Relaxed structures from a DFT study of Sb on Si's site at the 30° Shockley partial in Si (Fd-3m)

They can include metastable forms and reference structures, such as a clean host or a free molecule. Learned potentials proposed many of the starting structures, and made any amorphous part.

The defect in the dipole's cell (SbSi575, charge +1), relaxed in r2SCAN:
576
Lattice="20.5541 -18.8822 0.9265 19.5229 18.8822 -0.7957 0 0 15.3992" pbc="T T T"
Si 11.999 9.015 -0.311
Si 27.567 9.826 -0.266
Si 16.501 5.887 -0.152
Si 25.382 6.674 -0.176
Si 25.363 9.022 -0.185
Si 14.237 9.802 -0.201
Si 14.267 12.169 -0.173
Si 16.549 3.532 -0.087
Si 23.224 3.532 -0.072
Si 23.173 5.884 -0.126
Si 18.726 6.667 -0.124
Si 18.709 9.023 -0.138
Si 20.932 9.806 -0.134
Si 20.942 12.162 -0.105
Si 16.509 12.95 -0.114
Si 23.16 12.95 -0.133
Si 23.195 15.306 -0.067
Si 21.017 2.742 -0.048
Si 16.579 15.308 -0.03
Si 18.816 16.107 -0.013
Si 12.377 -0.41 0.136
Si 18.91 -0.397 0.079
Si 14.549 0.389 0.064
Si 21.114 0.388 0.059
Si 12.42 -2.777 0.262
Si 25.736 -2.741 0.262
Si 28.082 -6.666 0.406
Si 10.287 -6.033 0.433
Si 10.282 -3.725 0.433
Si 30.316 -5.842 0.51
Si 30.338 -3.448 0.477
Si 8.048 -6.725 0.554
Si 5.878 -2.773 0.669
Si 32.607 -2.703 0.841
Si 5.951 -0.392 0.847
Si 3.787 0.41 0.939
Si 39.558 -0.406 1.067
Si 37.369 0.402 1.123
Si 4.063 2.764 1.16
Si 6.331 3.529 1.24
Si 32.825 -0.363 1.284
Si 6.375 5.894 1.316
Si 33.116 3.618 1.436
Si 33.134 5.955 1.48
Si 8.624 6.645 1.515
Si 28.701 6.721 1.608
Si 28.688 9.058 1.63
Si 10.875 9.836 1.577
Si 9.184 -0.624 1.713
Si 10.949 2.693 1.677
Si 30.908 2.881 1.652
Si 13.138 5.875 1.681
Si 26.504 5.905 1.738
Si 15.362 9.026 1.738
Si 24.254 9.802 1.749
Si 13.173 3.513 1.76
Si 26.543 3.554 1.792
Si 19.843 5.881 1.81
Si 15.369 6.665 1.758
Si 22.06 6.665 1.8
Si 22.039 9.017 1.787
Si 17.593 9.807 1.784
Si 24.255 12.15 1.774
Si 17.612 12.166 1.815
Si 19.841 12.952 1.829
Si 28.832 -0.369 1.945
Si 24.472 0.395 1.939
Si 17.678 2.744 1.86
Si 24.348 2.748 1.852
Si 19.895 3.527 1.866
Si 19.895 15.309 1.904
Si 22.118 16.107 1.884
Si 15.594 -0.4 2.038
Si 22.267 -0.398 1.975
Si 11.245 0.367 2.034
Si 17.798 0.392 2
Si 17.968 -16.111 2.096
Si 20.193 -15.317 2.077
Si 20.239 -12.96 2.148
Si 20.169 -3.534 2.11
Si 15.721 -2.753 2.124
Si 22.384 -2.751 2.118
Si 15.823 -12.152 2.203
Si 22.469 -12.177 2.164
Si 15.82 -9.804 2.227
Si 22.483 -9.818 2.193
Si 18.036 -9.023 2.19
Si 24.715 -9.041 2.241
Si 18.011 -6.671 2.176
Si 24.702 -6.679 2.219
Si 13.568 -5.903 2.24
Si 20.228 -5.888 2.166
Si 13.523 -3.551 2.188
Si 26.896 -3.528 2.218
Si 11.387 -9.062 2.347
Si 26.933 -5.891 2.3
Si 9.169 -2.883 2.325
Si 29.118 -2.697 2.311
Si 30.893 0.622 2.262
Si 29.2 -9.855 2.4
Si 11.373 -6.724 2.369
Si 31.454 -6.663 2.465
Si 6.943 -5.956 2.498
Si 6.962 -3.617 2.543
Si 33.702 -5.905 2.662
Si 33.752 -3.54 2.744
Si 7.256 0.366 2.694
Si 36.02 -2.77 2.818
Si 2.719 -0.406 2.858
Si 0.529 0.401 2.912
Si 36.294 -0.415 3.038
Si 34.131 0.389 3.133
Si 7.476 2.706 3.148
Si 34.202 2.771 3.309
Si 32.027 6.723 3.424
Si 9.747 3.432 3.533
Si 29.792 3.723 3.543
Si 9.752 5.823 3.474
Si 29.788 6.031 3.544
Si 11.995 9.027 3.53
Si 11.988 6.646 3.575
Si 14.233 9.812 3.649
Si 27.582 9.812 3.584
Si 14.318 2.733 3.725
Si 27.653 2.777 3.713
Si 16.496 5.882 3.699
Si 23.182 5.885 3.722
Si 18.722 6.664 3.727
Si 25.39 6.682 3.67
Si 18.71 9.02 3.71
Si 25.368 9.03 3.663
Si 20.933 9.806 3.715
Si 14.257 12.182 3.675
Si 20.949 12.163 3.742
Si 16.499 12.954 3.74
Si 23.17 12.951 3.715
Si 27.692 0.409 3.837
Si 21.024 2.744 3.799
Si 16.543 3.525 3.765
Si 23.231 3.531 3.774
Si 16.552 15.314 3.818
Si 23.221 15.308 3.778
Si 18.792 16.108 3.839
Si 18.951 -0.394 3.916
Si 25.521 -0.396 3.91
Si 14.437 0.385 3.946
Si 21.155 0.392 3.896
Si 21.277 -16.114 3.994
Si 16.885 -15.31 4.044
Si 23.518 -15.321 4.019
Si 16.841 -3.538 4.048
Si 19.047 -2.748 4.022
Si 12.224 -0.428 4.044
Si 16.917 -12.954 4.109
Si 23.574 -12.962 4.092
Si 19.137 -12.17 4.082
Si 19.142 -9.813 4.111
Si 21.366 -9.032 4.114
Si 21.344 -6.676 4.099
Si 16.899 -5.89 4.102
Si 23.569 -5.897 4.127
Si 23.516 -3.542 4.061
Si 12.413 -2.774 4.12
Si 25.736 -2.744 4.101
Si 25.816 -12.188 4.157
Si 12.507 -9.829 4.243
Si 25.84 -9.821 4.179
Si 14.712 -9.025 4.162
Si 14.69 -6.677 4.153
Si 28.09 -6.663 4.247
Si 28.081 -9.043 4.295
Si 10.244 -5.912 4.29
Si 30.328 -5.842 4.347
Si 10.223 -3.552 4.297
Si 30.349 -3.453 4.278
Si 8.046 -6.724 4.406
Si 5.922 -2.792 4.511
Si 6.133 -0.43 4.633
Si 32.632 -2.729 4.661
Si 3.926 0.392 4.742
Si 30.938 0.618 4.716
Si 32.987 -0.399 5.027
Si 39.495 -0.406 4.956
Si 37.303 0.399 5.021
Si 4.083 2.756 4.999
Si 6.346 3.519 5.073
Si 6.384 5.887 5.156
Si 33.134 3.619 5.253
Si 33.14 5.956 5.323
Si 30.934 2.87 5.372
Si 8.63 6.643 5.359
Si 10.874 9.837 5.426
Si 10.921 2.68 5.541
Si 13.129 5.863 5.528
Si 28.697 6.725 5.507
Si 28.688 9.061 5.505
Si 13.158 3.497 5.612
Si 26.535 3.56 5.63
Si 26.498 5.909 5.591
Si 15.362 6.658 5.607
Si 22.062 6.664 5.646
Si 15.359 9.022 5.582
Si 22.039 9.016 5.636
Si 17.593 9.802 5.631
Si 24.253 9.799 5.6
Si 24.251 12.146 5.629
Si 28.988 -0.35 5.685
Si 17.683 2.745 5.707
Si 24.341 2.75 5.708
Si 19.899 3.528 5.714
Si 19.846 5.882 5.657
Si 17.616 12.161 5.657
Si 19.845 12.951 5.674
Si 19.904 15.308 5.739
Si 22.129 16.108 5.72
Si 15.629 -0.4 5.843
Si 17.825 0.394 5.821
Si 24.435 0.396 5.827
Si 20.184 -15.316 5.933
Si 22.24 -0.399 5.851
Si 17.956 -16.113 5.953
Si 20.234 -12.959 6.001
Si 15.826 -12.151 6.048
Si 22.464 -12.173 6.017
Si 22.483 -9.814 6.043
Si 18.036 -9.023 6.04
Si 18.009 -6.671 6.03
Si 20.225 -5.89 6.018
Si 13.53 -3.554 6.038
Si 20.163 -3.536 5.959
Si 15.727 -2.753 5.967
Si 22.376 -2.752 5.961
Si 11.087 0.348 5.984
Si 15.821 -9.803 6.077
Si 24.717 -9.035 6.091
Si 24.708 -6.672 6.066
Si 13.574 -5.906 6.082
Si 26.943 -5.881 6.138
Si 26.911 -3.514 6.055
Si 29.146 -2.685 6.108
Si 29.201 -9.857 6.245
Si 11.387 -9.063 6.172
Si 11.377 -6.728 6.17
Si 31.449 -6.661 6.312
Si 9.143 -2.873 6.303
Si 6.937 -5.959 6.353
Si 6.944 -3.622 6.423
Si 33.694 -5.899 6.52
Si 33.737 -3.531 6.603
Si 7.09 0.394 6.648
Si 36 -2.762 6.677
Si 2.78 -0.405 6.653
Si 0.589 0.4 6.718
Si 36.157 -0.398 6.933
Si 9.14 -0.621 6.958
Si 33.95 0.428 7.038
Si 7.447 2.723 7.018
Si 34.161 2.789 7.164
Si 9.745 5.826 7.326
Si 32.03 6.723 7.27
Si 9.731 3.439 7.389
Si 29.852 3.549 7.378
Si 29.832 5.91 7.386
Si 11.986 6.638 7.423
Si 12 9.014 7.368
Si 27.567 9.826 7.435
Si 27.654 2.789 7.546
Si 16.501 5.887 7.547
Si 25.382 6.673 7.524
Si 25.363 9.022 7.515
Si 14.236 9.805 7.495
Si 14.265 12.173 7.515
Si 27.829 0.448 7.603
Si 14.33 2.736 7.571
Si 16.549 3.532 7.612
Si 23.224 3.532 7.626
Si 23.173 5.884 7.574
Si 18.726 6.667 7.576
Si 18.709 9.023 7.561
Si 20.933 9.806 7.565
Si 20.942 12.162 7.593
Si 23.161 12.95 7.567
Si 16.508 12.951 7.582
Si 16.58 15.31 7.646
Si 23.195 15.305 7.632
Si 25.625 -0.389 7.725
Si 21.017 2.742 7.651
Si 18.817 16.107 7.677
Si 21.291 -16.114 7.836
Si 12.377 -0.41 7.837
Si 18.91 -0.397 7.778
Si 14.549 0.389 7.764
Si 21.114 0.388 7.757
Si 16.864 -15.313 7.897
Si 23.53 -15.323 7.858
Si 23.579 -12.964 7.935
Si 19.13 -12.172 7.934
Si 21.348 -6.675 7.948
Si 16.836 -3.536 7.901
Si 23.508 -3.537 7.901
Si 19.043 -2.749 7.875
Si 25.726 -2.741 7.925
Si 16.908 -12.956 7.961
Si 25.822 -12.196 8.001
Si 19.142 -9.815 7.961
Si 25.841 -9.827 8.025
Si 14.706 -9.029 8.013
Si 21.366 -9.032 7.964
Si 14.68 -6.68 8.006
Si 16.89 -5.889 7.954
Si 23.574 -5.894 7.974
Si 12.42 -2.777 7.963
Si 12.492 -9.814 8.093
Si 28.08 -9.048 8.142
Si 28.082 -6.667 8.091
Si 10.287 -6.033 8.133
Si 10.283 -3.725 8.134
Si 30.341 -3.451 8.091
Si 30.316 -5.844 8.194
Si 8.048 -6.725 8.254
Si 5.879 -2.773 8.369
Si 32.604 -2.704 8.526
Si 5.952 -0.392 8.546
Si 3.788 0.409 8.638
Si 39.557 -0.407 8.763
Si 37.368 0.402 8.814
Si 4.063 2.764 8.859
Si 6.331 3.527 8.939
Si 32.824 -0.365 8.977
Si 6.374 5.891 9.014
Si 33.116 3.619 9.128
Si 33.133 5.956 9.177
Si 8.624 6.641 9.213
Si 28.701 6.719 9.309
Si 28.688 9.057 9.331
Si 10.883 9.812 9.266
Si 9.184 -0.624 9.413
Si 10.949 2.694 9.376
Si 30.909 2.882 9.351
Si 13.138 5.876 9.377
Si 26.505 5.901 9.437
Si 15.361 9.027 9.434
Si 24.254 9.801 9.449
Si 13.173 3.514 9.458
Si 26.545 3.549 9.486
Si 19.843 5.881 9.51
Si 15.368 6.665 9.456
Si 22.06 6.664 9.5
Si 22.039 9.017 9.487
Si 17.593 9.808 9.483
Si 24.255 12.149 9.474
Si 17.612 12.167 9.511
Si 19.841 12.953 9.528
Si 28.808 -0.31 9.616
Si 24.471 0.396 9.634
Si 17.678 2.744 9.56
Si 24.348 2.749 9.551
Si 19.895 3.527 9.566
Si 19.892 15.31 9.599
Si 22.116 16.107 9.582
Si 15.594 -0.399 9.738
Si 22.267 -0.398 9.674
Si 11.244 0.368 9.733
Si 17.799 0.392 9.7
Si 17.967 -16.111 9.792
Si 20.192 -15.317 9.775
Si 20.238 -12.96 9.847
Si 20.171 -3.534 9.809
Si 15.722 -2.752 9.824
Si 22.388 -2.75 9.813
Si 29.007 -2.641 9.807
Si 15.823 -12.153 9.902
Si 22.468 -12.179 9.863
Si 15.82 -9.804 9.927
Si 22.48 -9.82 9.892
Si 18.036 -9.023 9.889
Si 24.713 -9.045 9.938
Si 18.012 -6.671 9.876
Si 24.697 -6.683 9.917
Si 13.568 -5.903 9.94
Si 20.229 -5.888 9.865
Si 13.524 -3.551 9.889
Si 26.836 -3.54 9.895
Si 11.387 -9.062 10.047
Si 26.931 -5.902 9.986
Si 9.169 -2.883 10.025
Si 30.896 0.619 9.959
Si 29.198 -9.859 10.094
Si 11.374 -6.724 10.069
Si 31.471 -6.692 10.13
Si 6.943 -5.956 10.198
Si 6.961 -3.617 10.244
Si 33.711 -5.911 10.363
Si 33.789 -3.544 10.407
Si 7.255 0.365 10.394
Si 36.048 -2.769 10.504
Si 2.718 -0.406 10.556
Si 0.528 0.399 10.609
Si 36.299 -0.412 10.733
Si 34.14 0.407 10.814
Si 7.476 2.706 10.847
Si 34.206 2.784 11.002
Si 32.028 6.721 11.123
Si 9.746 3.431 11.232
Si 29.794 3.72 11.244
Si 9.752 5.822 11.173
Si 29.789 6.029 11.245
Si 11.998 9.022 11.23
Si 11.989 6.642 11.275
Si 14.235 9.808 11.349
Si 27.582 9.811 11.283
Si 14.317 2.735 11.425
Si 27.652 2.781 11.415
Si 16.496 5.883 11.398
Si 23.182 5.884 11.422
Si 18.722 6.664 11.426
Si 25.392 6.677 11.37
Si 18.709 9.021 11.41
Si 25.368 9.027 11.363
Si 20.932 9.807 11.414
Si 14.264 12.177 11.374
Si 20.948 12.164 11.441
Si 16.504 12.953 11.44
Si 23.169 12.951 11.415
Si 27.684 0.413 11.541
Si 21.025 2.743 11.499
Si 16.542 3.525 11.464
Si 23.232 3.53 11.474
Si 16.558 15.313 11.517
Si 23.217 15.309 11.478
Si 18.796 16.107 11.539
Si 18.952 -0.394 11.616
Si 25.513 -0.39 11.61
Si 14.437 0.386 11.645
Si 21.156 0.391 11.596
Si 21.275 -16.115 11.693
Si 16.891 -15.305 11.741
Si 23.516 -15.324 11.718
Si 16.844 -3.538 11.749
Si 19.051 -2.748 11.723
Si 12.224 -0.428 11.743
Si 16.919 -12.95 11.808
Si 23.569 -12.966 11.791
Si 19.138 -12.168 11.781
Si 19.143 -9.812 11.81
Si 21.367 -9.032 11.814
Si 21.344 -6.676 11.799
Si 16.9 -5.89 11.802
Si 23.57 -5.898 11.827
Si 23.513 -3.542 11.762
Si 12.413 -2.773 11.819
Si 25.729 -2.736 11.803
Si 25.812 -12.198 11.857
Si 12.508 -9.83 11.943
Si 25.829 -9.834 11.878
Si 14.712 -9.026 11.862
Si 14.69 -6.677 11.853
Si 28.051 -6.696 11.949
Sb 30.363 -3.442 11.944
Si 28.07 -9.071 11.996
Si 10.243 -5.913 11.99
Si 10.223 -3.552 11.997
Si 8.045 -6.724 12.105
Si 30.328 -6.036 12.053
Si 5.919 -2.792 12.211
Si 6.132 -0.43 12.333
Si 32.843 -2.674 12.381
Si 3.925 0.391 12.442
Si 30.938 0.608 12.414
Si 39.496 -0.406 12.655
Si 33.021 -0.344 12.734
Si 37.305 0.401 12.72
Si 4.082 2.755 12.699
Si 6.345 3.517 12.774
Si 6.382 5.884 12.857
Si 33.137 3.616 12.954
Si 33.14 5.954 13.024
Si 30.936 2.865 13.074
Si 8.629 6.638 13.061
Si 10.879 9.812 13.136
Si 10.921 2.68 13.241
Si 13.128 5.866 13.231
Si 28.697 6.724 13.207
Si 28.688 9.061 13.204
Si 13.157 3.499 13.313
Si 26.538 3.554 13.339
Si 26.499 5.905 13.294
Si 15.362 6.658 13.307
Si 22.062 6.664 13.346
Si 15.36 9.021 13.284
Si 22.039 9.016 13.335
Si 17.593 9.803 13.332
Si 24.253 9.798 13.299
Si 24.25 12.146 13.328
Si 28.975 -0.319 13.406
Si 17.683 2.746 13.406
Si 24.342 2.749 13.41
Si 19.899 3.528 13.413
Si 19.846 5.882 13.357
Si 17.616 12.162 13.359
Si 19.845 12.951 13.375
Si 19.9 15.308 13.443
Si 22.127 16.108 13.422
Si 15.629 -0.4 13.543
Si 17.825 0.394 13.521
Si 24.436 0.396 13.534
Si 20.184 -15.316 13.633
Si 22.241 -0.4 13.553
Si 17.956 -16.111 13.653
Si 20.234 -12.958 13.701
Si 15.827 -12.152 13.748
Si 22.464 -12.174 13.717
Si 22.482 -9.814 13.744
Si 18.036 -9.023 13.74
Si 18.009 -6.671 13.73
Si 20.226 -5.89 13.718
Si 13.531 -3.554 13.737
Si 20.167 -3.536 13.661
Si 15.727 -2.753 13.666
Si 22.382 -2.752 13.668
Si 11.087 0.349 13.683
Si 15.821 -9.803 13.777
Si 24.716 -9.037 13.792
Si 24.705 -6.673 13.768
Si 13.574 -5.906 13.782
Si 26.878 -3.518 13.771
Si 11.387 -9.065 13.872
Si 11.377 -6.728 13.869
Si 26.942 -5.887 13.853
Si 29.198 -9.863 13.951
Si 9.142 -2.873 14.003
Si 29.072 -2.626 13.965
Si 31.464 -6.692 14.051
Si 6.936 -5.958 14.053
Si 6.943 -3.622 14.122
Si 33.706 -5.911 14.222
Si 7.089 0.394 14.348
Si 33.777 -3.545 14.353
Si 36.028 -2.761 14.39
Si 2.779 -0.405 14.354
Si 0.588 0.4 14.42
Si 36.165 -0.395 14.636
Si 9.14 -0.621 14.658
Si 7.446 2.723 14.718
Si 33.966 0.443 14.759
Si 34.167 2.802 14.871
Si 9.745 5.826 15.029
Si 32.031 6.721 14.971
Si 9.731 3.438 15.09
Si 29.852 3.548 15.08
Si 29.832 5.91 15.085
Si 11.986 6.638 15.129
Si 27.836 0.442 15.347
Si 14.33 2.736 15.271
Si 27.656 2.784 15.261
Si 25.628 -0.391 15.431
Si 21.29 -16.114 15.537
Si 16.87 -15.309 15.599
Si 23.53 -15.323 15.558
Si 23.579 -12.964 15.636
Si 19.133 -12.17 15.634
Si 21.349 -6.674 15.649
Si 16.836 -3.536 15.6
Si 23.515 -3.536 15.613
Si 19.043 -2.749 15.575
Si 16.911 -12.952 15.661
Si 25.822 -12.196 15.702
Si 19.143 -9.813 15.661
Si 25.84 -9.826 15.727
Si 14.706 -9.03 15.712
Si 21.367 -9.031 15.666
Si 14.68 -6.68 15.705
Si 16.89 -5.889 15.653
Si 23.575 -5.893 15.678
Si 12.493 -9.815 15.793
Si 28.08 -9.047 15.846
